Relaxed structures: ScAgGe

Films of ScAgGe with (11-20) faces were cut to different thicknesses. Each has the bulk's composition, and bare surfaces. Indices refer to the conventional cell of the ordered crystal (P-6m2). The in-plane lattice was held at the bulk's, and all atoms relaxed.

The (11-20) surface of ScAgGe (P-6m2), 4.3 Å film, relaxed in r2SCAN:
12
Lattice="6.8935 0 0 0 7.5187 0 0 0 15.1616" pbc="T T F"
Ag 1.492 1.321 6.063
Ag 5.401 1.321 6.063
Ge 1.748 6.075 6.589
Ge 5.145 6.075 6.589
Sc 0 3.857 7.006
Sc 3.447 3.907 7.075
Sc 3.447 0.148 8.086
Sc 0 0.098 8.156
Ge 1.748 2.315 8.572
Ge 5.145 2.315 8.572
Ag 1.492 5.081 9.098
Ag 5.401 5.081 9.098

The (11-20) surface of ScAgGe (P-6m2), 4.3 Å film, relaxed in PBEsol:
12
Lattice="6.7261 0 0 0 7.4853 0 0 0 15.1616" pbc="T T F"
Ag 1.515 1.308 6.133
Ag 5.211 1.308 6.133
Ge 1.708 6.07 6.56
Ge 5.018 6.07 6.56
Sc 0 3.836 6.966
Sc 3.363 3.863 7.01
Sc 0 0.094 8.196
Sc 3.363 0.121 8.152
Ge 1.708 2.327 8.602
Ge 5.018 2.327 8.602
Ag 1.515 5.051 9.029
Ag 5.211 5.051 9.029

The (11-20) surface of ScAgGe (P-6m2), 6.5 Å film, relaxed in r2SCAN:
18
Lattice="6.8935 0 0 0 7.5187 0 0 0 17.3232" pbc="T T F"
Ge 2.102 6.146 6.325
Ge 4.791 6.146 6.325
Ag 1.689 1.195 6.366
Ag 5.204 1.195 6.366
Sc 0 3.962 6.598
Sc 3.447 3.775 6.848
Sc 0 0.094 8.662
Ge 1.642 2.473 8.662
Ge 5.252 2.473 8.662
Ag 1.464 5.163 8.662
Ag 5.429 5.163 8.662
Sc 3.447 7.465 8.662
Sc 3.447 3.775 10.475
Sc 0 3.962 10.725
Ag 1.689 1.195 10.958
Ag 5.204 1.195 10.958
Ge 2.102 6.146 10.998
Ge 4.791 6.146 10.998

The (11-20) surface of ScAgGe (P-6m2), 6.5 Å film, relaxed in PBEsol:
18
Lattice="6.7261 0 0 0 7.4853 0 0 0 17.3232" pbc="T T F"
Ge 2.014 6.128 6.34
Ge 4.713 6.128 6.34
Ag 1.708 1.197 6.405
Ag 5.019 1.197 6.405
Sc 0 3.893 6.599
Sc 3.363 3.756 6.801
Sc 0 0.081 8.662
Ge 1.599 2.485 8.662
Ge 5.127 2.485 8.662
Ag 1.463 5.123 8.662
Ag 5.263 5.123 8.662
Sc 3.363 7.471 8.662
Sc 3.363 3.756 10.522
Sc 0 3.893 10.724
Ag 1.708 1.197 10.918
Ag 5.019 1.197 10.918
Ge 2.014 6.128 10.983
Ge 4.713 6.128 10.983

The (11-20) surface of ScAgGe (P-6m2), 8.6 Å film, relaxed in r2SCAN:
24
Lattice="6.8935 0 0 0 7.5187 0 0 0 19.4848" pbc="T T F"
Ag 1.415 1.278 6.249
Ag 5.479 1.278 6.249
Ge 2.025 6.18 6.508
Ge 4.869 6.18 6.508
Sc 3.447 3.866 6.63
Sc 0 3.974 6.626
Sc 0 7.489 8.382
Ge 2.057 2.477 8.541
Ge 4.837 2.477 8.541
Sc 3.447 7.458 8.625
Ag 1.417 4.988 8.827
Ag 5.476 4.988 8.827
Ag 1.417 1.228 10.658
Ag 5.476 1.228 10.658
Sc 3.447 3.698 10.86
Ge 2.057 6.236 10.944
Ge 4.837 6.236 10.944
Sc 0 3.73 11.103
Sc 3.447 0.107 12.855
Sc 0 0.215 12.858
Ge 2.025 2.42 12.977
Ge 4.869 2.42 12.977
Ag 1.415 5.037 13.235
Ag 5.479 5.037 13.235

The (11-20) surface of ScAgGe (P-6m2), 8.6 Å film, relaxed in PBEsol:
24
Lattice="6.7261 0 0 0 7.4853 0 0 0 19.4848" pbc="T T F"
Ag 1.438 1.247 6.303
Ag 5.288 1.247 6.303
Ge 1.968 6.15 6.485
Ge 4.758 6.15 6.485
Sc 3.363 3.807 6.628
Sc 0 3.909 6.621
Sc 0 7.483 8.436
Ge 1.928 2.485 8.566
Ge 4.798 2.485 8.566
Sc 3.363 7.453 8.629
Ag 1.423 4.991 8.788
Ag 5.303 4.991 8.788
Ag 1.423 1.248 10.697
Ag 5.303 1.248 10.697
Sc 3.363 3.71 10.856
Ge 1.928 6.227 10.919
Ge 4.798 6.227 10.919
Sc 0 3.741 11.048
Sc 3.363 0.064 12.857
Sc 0 0.166 12.864
Ge 1.968 2.407 13
Ge 4.758 2.407 13
Ag 1.438 4.99 13.182
Ag 5.288 4.99 13.182

The (11-20) surface of ScAgGe (P-6m2), 10.8 Å film, relaxed in r2SCAN:
30
Lattice="6.8935 0 0 0 7.5187 0 0 0 21.6464" pbc="T T F"
Ag 1.449 1.27 6.299
Ag 5.444 1.27 6.299
Ge 2.081 6.182 6.41
Ge 4.812 6.182 6.41
Sc 0 3.956 6.559
Sc 3.447 3.805 6.655
Sc 0 0.03 8.468
Ge 1.98 2.476 8.643
Ge 4.914 2.476 8.643
Sc 3.447 7.496 8.598
Ag 1.434 5.03 8.703
Ag 5.46 5.03 8.703
Ag 1.403 1.199 10.823
Ag 5.49 1.199 10.823
Sc 0 3.701 10.823
Sc 3.447 3.746 10.823
Ge 2.094 6.264 10.823
Ge 4.799 6.264 10.823
Ag 1.434 5.03 12.943
Ag 5.46 5.03 12.943
Ge 1.98 2.476 13.003
Ge 4.914 2.476 13.003
Sc 3.447 7.496 13.049
Sc 0 0.03 13.178
Sc 3.447 3.805 14.991
Sc 0 3.956 15.088
Ge 2.081 6.182 15.236
Ge 4.812 6.182 15.236
Ag 1.449 1.27 15.348
Ag 5.444 1.27 15.348

The (11-20) surface of ScAgGe (P-6m2), 10.8 Å film, relaxed in PBEsol:
30
Lattice="6.7261 0 0 0 7.4853 0 0 0 21.6464" pbc="T T F"
Ag 1.503 1.233 6.325
Ag 5.223 1.233 6.325
Ge 2.005 6.142 6.404
Ge 4.721 6.142 6.404
Sc 0 3.861 6.613
Sc 3.363 3.753 6.688
Sc 0 0.056 8.476
Sc 3.363 0.028 8.595
Ge 1.799 2.484 8.643
Ge 4.927 2.484 8.643
Ag 1.447 5.039 8.705
Ag 5.279 5.039 8.705
Ag 1.422 1.208 10.823
Ag 5.304 1.208 10.823
Sc 0 3.708 10.823
Sc 3.363 3.694 10.823
Ge 2.008 6.251 10.823
Ge 4.718 6.251 10.823
Ag 1.447 5.039 12.941
Ag 5.279 5.039 12.941
Ge 1.799 2.484 13.004
Ge 4.927 2.484 13.004
Sc 3.363 0.028 13.052
Sc 0 0.056 13.171
Sc 3.363 3.753 14.959
Sc 0 3.861 15.034
Ge 2.005 6.142 15.242
Ge 4.721 6.142 15.242
Ag 1.503 1.233 15.321
Ag 5.223 1.233 15.321
